Relaxed structures: Pnma Ni2Si(101) on R3m MoS2(0001)

3 cells of Ni2Si(101) on 11 of MoS2(0001), with [10-1] along [41-50]; the film is strained by +4.4% and −2.8% in the plane and −0.5% along its normal. The learned potential PET-MAD placed the film on the substrate, for up to three pairs of terminations. DFT then relaxed up to 6 Å on each side of the interface, with the rest of the substrate held and the rest of the film rigid, and the same atoms of each slab alone.

The strained slab of Pnma Ni2Si(101) alone (72 Ni and 36 Si atoms), relaxed in r2SCAN+rVV10:
108
Lattice="-1.5888 8.2555 0 -11.1214 -2.7519 0 0 0 24" pbc="T T F"
Ni -8.601 0.63 6.662
Ni -4.894 1.547 6.662
Ni -1.187 2.464 6.662
Si -11.315 4.734 6.856
Si -7.607 5.651 6.856
Si -3.9 6.568 6.856
Ni -10.778 1.654 7.064
Ni -7.071 2.571 7.064
Ni -3.363 3.488 7.064
Ni -9.194 4.003 7.065
Ni -5.487 4.921 7.065
Ni -1.78 5.838 7.065
Ni -8.142 -1.853 7.292
Ni -4.435 -0.935 7.292
Ni -0.728 -0.018 7.292
Si -10.261 -0.733 7.358
Si -6.554 0.185 7.358
Si -2.847 1.102 7.358
Si -8.915 2.133 8.344
Si -5.208 3.05 8.344
Si -1.501 3.967 8.344
Ni -11.007 3.398 8.749
Ni -7.3 4.315 8.749
Ni -3.593 5.233 8.749
Ni -9.98 -2.343 9.021
Ni -6.273 -1.425 9.021
Ni -2.566 -0.508 9.021
Ni -8.468 -0.091 9.003
Ni -4.761 0.826 9.003
Ni -1.053 1.743 9.003
Si -9.435 5.091 9.234
Si -5.728 6.009 9.234
Si -2.021 6.926 9.234
Ni -10.647 1.079 9.588
Ni -6.94 1.996 9.588
Ni -3.232 2.913 9.588
Ni -9.065 3.171 10.439
Ni -5.358 4.089 10.439
Ni -1.651 5.006 10.439
Si -10.255 -0.833 10.715
Si -6.548 0.085 10.715
Si -2.841 1.002 10.715
Ni -8.121 -1.639 10.93
Ni -4.414 -0.722 10.93
Ni -0.707 0.195 10.93
Ni -11.243 4.321 11.008
Ni -7.536 5.239 11.008
Ni -3.829 6.156 11.008
Ni -8.67 0.824 11.31
Ni -4.963 1.741 11.31
Ni -1.256 2.659 11.31
Si -10.799 2.106 11.612
Si -7.092 3.024 11.612
Si -3.385 3.941 11.612
Si -9.417 4.901 12.384
Si -5.71 5.818 12.384
Si -2.003 6.735 12.384
Ni -9.94 -2.134 12.673
Ni -6.233 -1.217 12.673
Ni -2.526 -0.3 12.673
Ni -10.499 0.34 13.046
Ni -6.792 1.257 13.046
Ni -3.085 2.174 13.046
Ni -8.967 2.632 12.975
Ni -5.26 3.55 12.975
Ni -1.553 4.467 12.975
Si -8.36 -0.465 13.239
Si -4.653 0.452 13.239
Si -0.946 1.369 13.239
Ni -11.144 3.784 13.53
Ni -7.437 4.702 13.53
Ni -3.73 5.619 13.53
Ni -9.542 5.927 14.419
Ni -5.835 6.844 14.419
Ni -2.127 7.762 14.419
Si -10.761 1.875 14.765
Si -7.053 2.793 14.765
Si -3.346 3.71 14.765
Ni -8.63 1.059 14.928
Ni -4.922 1.977 14.928
Ni -1.215 2.894 14.928
Ni -10.137 -1.178 14.958
Ni -6.429 -0.261 14.958
Ni -2.722 0.656 14.958
Ni -9.191 3.602 15.18
Ni -5.484 4.52 15.18
Ni -1.776 5.437 15.18
Si -11.267 4.829 15.618
Si -7.56 5.746 15.618
Si -3.852 6.663 15.618
Si -8.327 -0.535 16.592
Si -4.62 0.383 16.592
Si -0.913 1.3 16.592
Ni -10.461 0.542 16.7
Ni -6.754 1.46 16.7
Ni -3.047 2.377 16.7
Ni -11 2.971 16.895
Ni -7.293 3.889 16.895
Ni -3.586 4.806 16.895
Ni -9.404 5.307 16.917
Ni -5.697 6.224 16.917
Ni -1.99 7.141 16.917
Si -8.88 2.251 17.078
Si -5.173 3.169 17.078
Si -1.466 4.086 17.078
Ni -9.981 -1.924 17.294
Ni -6.274 -1.006 17.294
Ni -2.567 -0.089 17.294

The interface (44 Mo, 72 Ni, 88 S and 36 Si atoms), relaxed in r2SCAN+rVV10:
240
Lattice="-1.5888 8.2555 0 -11.1214 -2.7519 0 0 0 48" pbc="T T F"
S -9.535 -1.825 6.827
S -11.123 0.927 6.827
S -7.946 0.927 6.827
S -4.768 0.927 6.827
S -1.591 0.927 6.827
S -9.535 3.678 6.827
S -6.357 3.678 6.827
S -3.18 3.678 6.827
S -7.946 6.43 6.827
S -4.768 6.43 6.827
S -1.591 6.43 6.827
Mo -9.535 0.009 8.382
Mo -6.358 0.009 8.382
Mo -3.18 0.009 8.382
Mo -0.003 0.009 8.382
Mo -11.124 2.76 8.382
Mo -7.946 2.76 8.382
Mo -4.769 2.76 8.382
Mo -1.591 2.76 8.382
Mo -9.535 5.512 8.382
Mo -6.358 5.512 8.382
Mo -3.18 5.512 8.382
S -9.535 -1.824 9.936
S -11.123 0.928 9.936
S -7.946 0.927 9.936
S -4.768 0.928 9.936
S -1.591 0.927 9.936
S -9.535 3.679 9.936
S -6.357 3.679 9.936
S -3.179 3.679 9.936
S -7.946 6.431 9.936
S -4.768 6.431 9.936
S -1.591 6.431 9.936
S -9.533 0 12.97
S -6.355 0 12.97
S -3.178 0 12.97
S 0 0 12.97
S -11.121 2.752 12.97
S -7.944 2.752 12.97
S -4.766 2.752 12.97
S -1.589 2.752 12.97
S -9.533 5.504 12.97
S -6.355 5.504 12.97
S -3.178 5.504 12.97
Mo -11.121 -0.917 14.525
Mo -7.944 -0.917 14.525
Mo -4.766 -0.917 14.525
Mo -9.533 1.835 14.525
Mo -6.355 1.835 14.525
Mo -3.178 1.835 14.525
Mo -11.121 4.586 14.525
Mo -7.944 4.586 14.525
Mo -4.766 4.586 14.525
Mo -1.589 4.586 14.525
Mo -3.178 7.338 14.525
S -9.533 0 16.08
S -6.355 0 16.08
S -3.178 0 16.08
S 0 0 16.08
S -11.121 2.752 16.08
S -7.944 2.752 16.08
S -4.766 2.752 16.08
S -1.589 2.752 16.08
S -9.533 5.504 16.08
S -6.355 5.504 16.08
S -3.178 5.504 16.08
S -11.121 -0.917 19.173
S -7.944 -0.917 19.173
S -4.766 -0.917 19.173
S -9.533 1.835 19.173
S -6.355 1.835 19.173
S -3.178 1.835 19.173
S -11.121 4.586 19.173
S -7.944 4.586 19.173
S -4.766 4.586 19.173
S -1.589 4.586 19.173
S -3.178 7.338 19.173
Mo -9.533 -1.835 20.727
Mo -11.122 0.917 20.727
Mo -7.944 0.917 20.727
Mo -4.766 0.917 20.727
Mo -1.589 0.917 20.727
Mo -9.533 3.669 20.727
Mo -6.355 3.669 20.727
Mo -3.178 3.669 20.727
Mo -7.944 6.421 20.727
Mo -4.766 6.421 20.727
Mo -1.589 6.421 20.727
S -11.121 -0.917 22.283
S -7.944 -0.917 22.283
S -4.766 -0.917 22.283
S -9.533 1.835 22.283
S -6.355 1.835 22.283
S -3.178 1.835 22.283
S -11.121 4.586 22.283
S -7.944 4.586 22.283
S -4.766 4.586 22.283
S -1.589 4.586 22.283
S -3.178 7.338 22.283
S -1.584 0.941 25.191
S -4.781 0.95 25.234
S -3.179 3.719 25.221
S -9.523 -1.811 25.27
S -11.075 0.96 25.313
S -7.933 0.955 25.336
S -6.418 3.722 25.319
S -7.953 6.449 25.309
S -4.807 6.42 25.259
S -1.574 6.389 25.297
S -9.572 3.67 25.355
Mo -3.171 0.022 26.753
Mo -0.026 0.003 26.77
Mo -4.749 2.791 26.77
Mo -1.587 2.772 26.763
Mo -9.556 5.527 26.848
Mo -3.216 5.538 26.82
Mo -9.525 -0.009 26.864
Mo -6.317 0.028 26.85
Mo -11.143 2.755 26.934
Mo -7.984 2.785 26.904
Mo -6.37 5.573 26.878
S -1.607 0.939 28.272
S -3.155 3.698 28.317
S -9.613 -1.89 28.383
S -7.883 0.921 28.422
S -4.642 1.002 28.359
S -6.325 3.68 28.382
S -1.68 6.459 28.432
S -11.133 0.813 28.452
S -9.588 3.767 28.524
S -7.995 6.459 28.46
S -4.775 6.527 28.464
Ni -4.044 1.445 30.433
Ni -10.221 -2.326 30.457
Ni -7.422 0.879 30.521
Si -5.904 2.872 30.518
Ni -11.158 0.193 30.601
Ni -8.424 6.548 30.644
Ni -2.113 6.53 30.566
Si -9.523 1.991 30.676
Ni -9.837 4.193 30.717
Ni -4.714 7.245 30.663
Si -2.094 4.225 30.836
Si -1.427 0.637 30.897
Ni -6.248 5.073 30.959
Si -8.907 -0.734 31.099
Si -5.288 -0.218 31.178
Ni -4.137 3.735 31.568
Ni -7.773 2.974 31.679
Ni -11.406 2.354 31.777
Ni -2.054 2.421 32.212
Si -11.841 4.433 32.262
Si -8.176 5.019 32.335
Ni -5.684 1.686 32.442
Si -4.509 5.796 32.402
Ni -9.412 0.874 32.561
Ni -10.216 5.881 32.6
Ni -10.923 -1.287 32.701
Ni -3.537 0.47 32.74
Ni -2.945 7.424 32.747
Ni -7.183 -0.278 32.797
Ni -6.607 6.577 32.858
Ni -2.459 4.932 33.125
Ni -9.715 3.404 33.214
Ni -6.09 4.099 33.237
Si -11.482 0.86 33.466
Si -3.932 2.719 33.547
Si -7.653 1.887 33.639
Si -9.045 -0.882 34.236
Si -1.608 0.915 34.173
Si -5.31 0.058 34.253
Ni -12.147 5.195 34.427
Ni -8.519 6.082 34.456
Ni -4.758 7.008 34.497
Ni -11.681 2.701 34.837
Ni -2.091 3.137 34.841
Ni -9.543 1.368 34.894
Ni -5.76 2.27 34.892
Ni -4.231 4.553 34.911
Ni -7.937 3.663 34.971
Si -6.366 5.407 35.132
Si -2.641 6.323 35.081
Si -10.087 4.47 35.181
Ni -11.025 -0.733 35.363
Ni -7.308 0.188 35.376
Ni -3.567 1.099 35.371
Ni -8.846 -1.851 36.318
Ni -5.139 -0.934 36.318
Ni -1.432 -0.017 36.318
Si -11.383 1.201 36.606
Si -7.676 2.118 36.606
Si -3.969 3.036 36.606
Ni -9.807 2.928 36.809
Ni -6.1 3.845 36.809
Ni -11.95 4.332 36.821
Ni -2.393 4.762 36.809
Ni -8.242 5.25 36.821
Ni -4.535 6.167 36.821
Ni -9.264 0.482 37.156
Ni -5.557 1.399 37.156
Ni -1.85 2.317 37.156
Si -10.822 -1.706 37.453
Si -7.114 -0.788 37.453
Si -3.407 0.129 37.453
Si -10.073 4.741 38.187
Si -6.366 5.658 38.187
Si -2.659 6.576 38.187
Ni -11.712 2.538 38.512
Ni -8.005 3.455 38.512
Ni -4.298 4.372 38.512
Ni -8.945 -1.288 38.808
Ni -5.238 -0.37 38.808
Ni -1.531 0.547 38.808
Ni -11.147 -0.01 38.908
Ni -7.44 0.907 38.908
Ni -3.733 1.825 38.908
Si -9.574 1.696 39.196
Si -5.867 2.614 39.196
Si -2.159 3.531 39.196
Ni -12.05 4.954 39.295
Ni -8.343 5.871 39.295
Ni -4.636 6.788 39.295
Ni -9.991 3.632 40.222
Ni -6.284 4.549 40.222
Ni -2.577 5.466 40.222
Si -10.863 -1.497 40.744
Si -7.156 -0.58 40.744
Si -3.449 0.337 40.744
Ni -11.491 1.552 40.746
Ni -7.784 2.47 40.746
Ni -4.077 3.387 40.746
Ni -9.286 0.143 40.769
Ni -5.578 1.061 40.769
Ni -1.871 1.978 40.769
Ni -10.28 5.901 40.994
Ni -6.573 6.818 40.994
Ni -2.866 7.735 40.994
Si -11.972 3.764 41.262
Si -8.264 4.681 41.262
Si -4.557 5.599 41.262

The strained slab of Pnma Ni2Si(101) alone (72 Ni and 36 Si atoms), relaxed in r2SCAN+rVV10:
108
Lattice="-1.5888 8.2555 0 -11.1214 -2.7519 0 0 0 24" pbc="T T F"
Si -9.572 1.963 6.569
Si -5.865 2.88 6.569
Si -2.158 3.796 6.569
Ni -11.229 -0.124 6.782
Ni -7.523 0.794 6.782
Ni -3.815 1.711 6.782
Si -9.066 -0.957 6.941
Si -5.359 -0.039 6.94
Si -1.652 0.878 6.94
Ni -10.649 -2.578 7.014
Ni -6.942 -1.66 7.014
Ni -3.235 -0.743 7.013
Ni -10.03 4.15 7.071
Ni -6.323 5.066 7.071
Ni -2.616 5.984 7.071
Ni -11.546 2.086 7.631
Ni -7.839 3.004 7.631
Ni -4.132 3.921 7.632
Ni -9.441 0.805 8.532
Ni -5.734 1.722 8.532
Ni -2.026 2.64 8.532
Si -11.95 4.085 8.515
Si -8.243 5.002 8.515
Si -4.536 5.919 8.515
Ni -10.369 5.849 8.795
Ni -6.662 6.767 8.794
Ni -2.955 7.684 8.794
Ni -10.967 -1.159 9.02
Ni -7.26 -0.242 9.02
Ni -3.553 0.676 9.02
Ni -9.829 3.264 9.359
Ni -6.122 4.181 9.359
Ni -2.415 5.098 9.359
Si -11.43 1.041 9.639
Si -7.723 1.959 9.639
Si -4.016 2.876 9.64
Si -9.069 -0.847 10.393
Si -5.362 0.07 10.393
Si -1.654 0.988 10.393
Ni -12.218 5.195 10.577
Ni -8.51 6.112 10.577
Ni -4.803 7.029 10.577
Ni -9.533 1.375 11.007
Ni -5.826 2.292 11.007
Ni -2.118 3.209 11.007
Ni -11.696 2.761 11.076
Ni -7.989 3.678 11.076
Ni -4.282 4.596 11.076
Si -10.114 4.516 11.281
Si -6.407 5.434 11.281
Si -2.7 6.351 11.281
Ni -11.047 -0.696 11.548
Ni -7.34 0.221 11.548
Ni -3.633 1.138 11.548
Ni -8.894 -1.821 12.466
Ni -5.187 -0.904 12.466
Ni -1.48 0.014 12.466
Si -11.431 1.231 12.753
Si -7.724 2.148 12.753
Si -4.017 3.066 12.753
Ni -9.855 2.958 12.956
Ni -6.148 3.875 12.956
Ni -11.997 4.363 12.968
Ni -2.441 4.792 12.956
Ni -8.29 5.28 12.968
Ni -4.583 6.197 12.968
Ni -9.312 0.512 13.303
Ni -5.604 1.43 13.303
Ni -1.897 2.347 13.303
Si -10.869 -1.675 13.601
Si -7.162 -0.758 13.601
Si -3.455 0.159 13.601
Si -10.121 4.771 14.334
Si -6.414 5.689 14.334
Si -2.707 6.606 14.334
Ni -11.759 2.568 14.659
Ni -8.052 3.485 14.659
Ni -4.345 4.402 14.659
Ni -8.993 -1.257 14.955
Ni -5.285 -0.34 14.955
Ni -1.578 0.577 14.955
Ni -11.195 0.02 15.055
Ni -7.488 0.938 15.055
Ni -3.781 1.855 15.055
Si -9.621 1.727 15.343
Si -5.914 2.644 15.343
Si -2.207 3.561 15.343
Ni -12.098 4.984 15.442
Ni -8.39 5.901 15.442
Ni -4.683 6.818 15.442
Ni -10.039 3.662 16.369
Ni -6.331 4.579 16.369
Ni -2.624 5.497 16.369
Si -10.911 -1.467 16.891
Si -7.204 -0.55 16.891
Ni -9.333 0.174 16.916
Si -3.497 0.367 16.891
Ni -5.626 1.091 16.916
Ni -11.539 1.582 16.893
Ni -1.919 2.008 16.916
Ni -7.832 2.5 16.893
Ni -4.125 3.417 16.893
Ni -10.328 5.931 17.141
Ni -6.621 6.848 17.141
Ni -2.913 7.766 17.141
Si -12.019 3.794 17.409
Si -8.312 4.712 17.409
Si -4.605 5.629 17.409

The interface (44 Mo, 72 Ni, 88 S and 36 Si atoms), relaxed in r2SCAN+rVV10:
240
Lattice="-1.5888 8.2555 0 -11.1214 -2.7519 0 0 0 48" pbc="T T F"
S -9.535 -1.825 6.613
S -11.123 0.927 6.613
S -7.946 0.927 6.613
S -4.768 0.927 6.613
S -1.591 0.927 6.613
S -9.535 3.678 6.613
S -6.357 3.678 6.613
S -3.18 3.678 6.613
S -7.946 6.43 6.613
S -4.768 6.43 6.613
S -1.591 6.43 6.613
Mo -9.535 0.009 8.167
Mo -6.358 0.009 8.167
Mo -3.18 0.009 8.167
Mo -0.003 0.009 8.167
Mo -11.124 2.76 8.167
Mo -7.946 2.76 8.167
Mo -4.769 2.76 8.167
Mo -1.591 2.76 8.167
Mo -9.535 5.512 8.167
Mo -6.358 5.512 8.167
Mo -3.18 5.512 8.167
S -9.535 -1.824 9.721
S -11.123 0.928 9.721
S -7.946 0.927 9.721
S -4.768 0.928 9.721
S -1.591 0.927 9.721
S -9.535 3.679 9.721
S -6.357 3.679 9.721
S -3.179 3.679 9.721
S -7.946 6.431 9.721
S -4.768 6.431 9.721
S -1.591 6.431 9.721
S -9.533 0 12.756
S -6.355 0 12.756
S -3.178 0 12.756
S 0 0 12.756
S -11.121 2.752 12.756
S -7.944 2.752 12.756
S -4.766 2.752 12.756
S -1.589 2.752 12.756
S -9.533 5.504 12.756
S -6.355 5.504 12.756
S -3.178 5.504 12.756
Mo -11.121 -0.917 14.31
Mo -7.944 -0.917 14.31
Mo -4.766 -0.917 14.31
Mo -9.533 1.835 14.31
Mo -6.355 1.835 14.31
Mo -3.178 1.835 14.31
Mo -11.121 4.586 14.31
Mo -7.944 4.586 14.31
Mo -4.766 4.586 14.31
Mo -1.589 4.586 14.31
Mo -3.178 7.338 14.31
S -9.533 0 15.866
S -6.355 0 15.866
S -3.178 0 15.866
S 0 0 15.866
S -11.121 2.752 15.866
S -7.944 2.752 15.866
S -4.766 2.752 15.866
S -1.589 2.752 15.866
S -9.533 5.504 15.866
S -6.355 5.504 15.866
S -3.178 5.504 15.866
S -11.121 -0.917 18.959
S -7.944 -0.917 18.959
S -4.766 -0.917 18.959
S -9.533 1.835 18.959
S -6.355 1.835 18.959
S -3.178 1.835 18.959
S -11.121 4.586 18.959
S -7.944 4.586 18.959
S -4.766 4.586 18.959
S -1.589 4.586 18.959
S -3.178 7.338 18.959
Mo -9.533 -1.835 20.513
Mo -11.122 0.917 20.513
Mo -7.944 0.917 20.513
Mo -4.766 0.917 20.513
Mo -1.589 0.917 20.513
Mo -9.533 3.669 20.513
Mo -6.355 3.669 20.513
Mo -3.178 3.669 20.513
Mo -7.944 6.421 20.513
Mo -4.766 6.421 20.513
Mo -1.589 6.421 20.513
S -11.121 -0.917 22.068
S -7.944 -0.917 22.068
S -4.766 -0.917 22.068
S -9.533 1.835 22.068
S -6.355 1.835 22.068
S -3.178 1.835 22.068
S -11.121 4.586 22.068
S -7.944 4.586 22.068
S -4.766 4.586 22.068
S -1.589 4.586 22.068
S -3.178 7.338 22.068
S -9.541 3.744 25.049
S -6.296 3.721 25.048
S -9.529 -1.77 25.146
S -11.104 0.945 25.095
S -7.908 0.942 25.061
S -4.69 0.867 25.125
S -3.133 3.713 25.111
S -7.915 6.452 25.097
S -1.566 0.907 25.18
S -4.683 6.453 25.165
S -1.591 6.5 25.154
Mo -4.726 2.728 26.594
Mo -11.107 2.799 26.623
Mo -7.927 2.79 26.561
Mo -11.078 -2.682 26.744
Mo -6.339 0.029 26.65
Mo -9.482 0.092 26.657
Mo -1.565 2.765 26.661
Mo -3.134 5.524 26.73
Mo -9.511 5.565 26.657
Mo -6.3 5.552 26.653
Mo -3.131 -0.017 26.766
S -9.498 3.685 28.109
S -6.319 3.674 28.064
S -11.113 0.974 28.21
S -7.89 1.05 28.243
S -3.178 3.591 28.214
S -7.913 6.45 28.211
S -9.441 -1.669 28.303
S -4.795 0.893 28.277
S -1.552 0.993 28.329
S -1.468 6.487 28.282
S -4.72 6.344 28.35
Si -6.051 3.639 30.346
Ni -5.276 0.634 30.413
Ni -11.307 1.155 30.393
Ni -7.684 1.893 30.373
Ni -3.846 3.042 30.411
Ni -9.069 -0.828 30.454
Ni -1.621 1.31 30.468
Si -9.798 2.889 30.503
Ni -12.043 3.676 30.467
Ni -4.623 5.57 30.526
Si -2.374 4.717 30.573
Ni -8.112 4.36 30.934
Si -10.252 5.348 31.09
Si -6.623 6.691 31.111
Si -2.917 7.441 31.142
Si -7.252 0.136 31.713
Si -10.963 -0.701 31.775
Si -3.53 1.159 31.773
Ni -9.42 1.299 32.143
Ni -5.695 2.316 32.136
Ni -1.965 3.184 32.151
Ni -12.121 5.269 32.386
Ni -8.447 6.216 32.402
Ni -6.201 4.818 32.466
Ni -4.718 7.118 32.457
Si -4.091 3.989 32.636
Ni -2.487 5.716 32.619
Si -11.514 2.104 32.687
Ni -9.929 3.789 32.7
Si -7.805 2.991 32.751
Ni -5.28 0.018 32.941
Ni -9.005 -0.975 32.964
Ni -1.585 0.885 32.964
Ni -11.167 0.192 33.896
Ni -7.453 1.069 33.859
Ni -3.756 2.059 33.889
Si -6.53 6.341 34.148
Si -10.236 5.431 34.211
Si -2.831 7.273 34.225
Ni -5.946 3.173 34.436
Ni -11.81 3.67 34.399
Ni -8.081 4.601 34.379
Ni -4.407 5.487 34.37
Ni -9.624 2.193 34.5
Ni -2.227 4.075 34.467
Ni -10.77 -2.132 34.754
Ni -7.042 -1.216 34.763
Ni -3.372 -0.29 34.758
Si -9.188 -0.001 35.033
Si -1.782 1.87 35.05
Si -5.493 0.963 35.053
Si -11.524 1.908 35.817
Si -7.817 2.825 35.817
Si -4.11 3.742 35.817
Ni -9.938 4.078 36.109
Ni -6.231 4.996 36.109
Ni -2.524 5.913 36.109
Ni -11.08 -0.34 36.424
Ni -7.373 0.578 36.424
Ni -3.666 1.495 36.424
Ni -8.905 -1.707 36.495
Ni -5.198 -0.79 36.495
Ni -1.49 0.127 36.495
Si -12.063 4.815 36.681
Si -8.356 5.732 36.681
Si -4.649 6.649 36.681
Ni -9.55 1.746 37.008
Ni -5.843 2.663 37.008
Ni -2.136 3.58 37.008
Ni -11.678 2.909 37.867
Ni -7.971 3.827 37.867
Ni -4.264 4.744 37.867
Si -9.167 -0.183 38.213
Si -5.46 0.734 38.213
Si -1.752 1.652 38.213
Ni -10.743 -1.922 38.402
Ni -7.036 -1.005 38.402
Ni -3.329 -0.087 38.402
Ni -10.159 4.993 38.367
Ni -6.452 5.91 38.367
Ni -2.745 6.828 38.367
Ni -11.294 0.602 38.658
Ni -7.587 1.519 38.658
Ni -3.879 2.436 38.658
Si -9.712 2.791 39.133
Si -6.005 3.709 39.133
Si -2.298 4.626 39.133
Si -11.994 4.425 39.717
Si -8.287 5.342 39.717
Si -4.58 6.26 39.717
Ni -8.852 -1.512 40.152
Ni -5.145 -0.595 40.152
Ni -1.438 0.322 40.152
Ni -9.389 0.934 40.351
Ni -5.682 1.851 40.351
Ni -11.55 2.258 40.441
Ni -1.975 2.768 40.351
Ni -7.843 3.175 40.441
Ni -4.136 4.092 40.441
Si -10.977 -0.674 40.602
Si -7.27 0.243 40.602
Si -3.562 1.161 40.602
Ni -10.019 4.377 40.851
Ni -6.312 5.294 40.851
Ni -2.605 6.212 40.851
Ni -12.146 5.576 41.526
Ni -8.439 6.493 41.526
Ni -4.731 7.41 41.526

The strained slab of Pnma Ni2Si(101) alone (72 Ni and 36 Si atoms), relaxed in r2SCAN+rVV10:
108
Lattice="-1.5888 8.2555 0 -11.1214 -2.7519 0 0 0 25.6" pbc="T T F"
Si -9.64 2.778 7.15
Si -2.227 4.608 7.15
Si -5.927 3.691 7.151
Ni -11.214 1.111 7.356
Ni -7.501 2.026 7.357
Ni -3.794 2.943 7.358
Ni -1.503 1.147 7.545
Ni -8.924 -0.736 7.569
Ni -5.217 0.211 7.552
Ni -11.78 3.492 7.622
Ni -8.057 4.408 7.62
Ni -4.356 5.328 7.626
Si -10.22 5.336 7.7
Si -6.524 6.28 7.729
Si -2.816 7.216 7.744
Si -10.895 -0.689 8.704
Si -7.192 0.215 8.695
Si -3.477 1.131 8.691
Ni -9.321 1.318 8.969
Ni -5.613 2.237 8.976
Ni -1.908 3.158 8.979
Ni -12.138 5.345 9.138
Ni -8.47 6.243 9.141
Ni -4.753 7.159 9.151
Ni -9.902 3.815 9.363
Ni -6.198 4.735 9.365
Ni -2.49 5.655 9.364
Si -11.469 2.096 9.522
Si -7.762 3.011 9.523
Si -4.057 3.929 9.525
Ni -8.976 -0.91 10.022
Ni -5.27 -0.003 10.002
Ni -1.557 0.913 9.995
Ni -11.122 0.235 10.789
Ni -7.413 1.148 10.783
Ni -3.705 2.063 10.78
Si -10.188 5.378 10.988
Si -6.481 6.296 10.992
Si -2.773 7.214 10.992
Ni -11.768 3.663 11.173
Ni -8.059 4.58 11.175
Ni -4.352 5.497 11.177
Ni -9.589 2.286 11.294
Ni -5.882 3.2 11.296
Ni -2.177 4.118 11.297
Ni -10.706 -2.135 11.602
Ni -6.994 -1.218 11.603
Ni -3.288 -0.299 11.602
Si -9.15 0.119 11.986
Si -5.441 1.027 11.974
Si -1.735 1.942 11.972
Si -11.463 1.929 12.665
Si -7.756 2.846 12.665
Si -4.049 3.763 12.665
Ni -9.877 4.099 12.957
Ni -6.17 5.017 12.957
Ni -2.462 5.934 12.957
Ni -8.843 -1.686 13.343
Ni -5.136 -0.769 13.343
Ni -11.019 -0.319 13.272
Ni -1.429 0.148 13.343
Ni -7.312 0.599 13.272
Ni -3.605 1.516 13.272
Si -12.002 4.836 13.529
Si -8.295 5.753 13.529
Si -4.588 6.67 13.529
Ni -9.489 1.767 13.856
Ni -5.782 2.684 13.856
Ni -2.075 3.601 13.856
Ni -11.617 2.93 14.715
Ni -7.909 3.848 14.715
Ni -4.202 4.765 14.715
Si -9.105 -0.162 15.061
Si -5.398 0.755 15.061
Si -1.691 1.673 15.061
Ni -10.681 -1.901 15.25
Ni -6.974 -0.984 15.25
Ni -3.267 -0.066 15.25
Ni -10.097 5.014 15.215
Ni -6.39 5.931 15.215
Ni -2.683 6.849 15.215
Ni -11.232 0.623 15.506
Ni -7.525 1.54 15.506
Ni -3.818 2.457 15.506
Si -9.65 2.812 15.982
Si -5.943 3.73 15.982
Si -2.236 4.647 15.982
Si -11.932 4.446 16.565
Si -8.225 5.363 16.565
Si -4.518 6.281 16.565
Ni -8.791 -1.491 17
Ni -5.084 -0.574 17
Ni -1.377 0.343 17
Ni -9.328 0.955 17.199
Ni -5.621 1.872 17.199
Ni -1.914 2.789 17.199
Ni -11.489 2.279 17.289
Ni -7.782 3.196 17.289
Ni -4.074 4.113 17.289
Si -10.915 -0.653 17.45
Si -7.208 0.264 17.45
Si -3.501 1.182 17.45
Ni -9.958 4.398 17.699
Ni -6.25 5.315 17.699
Ni -2.543 6.233 17.699
Ni -12.084 5.597 18.374
Ni -8.377 6.514 18.374
Ni -4.67 7.431 18.374
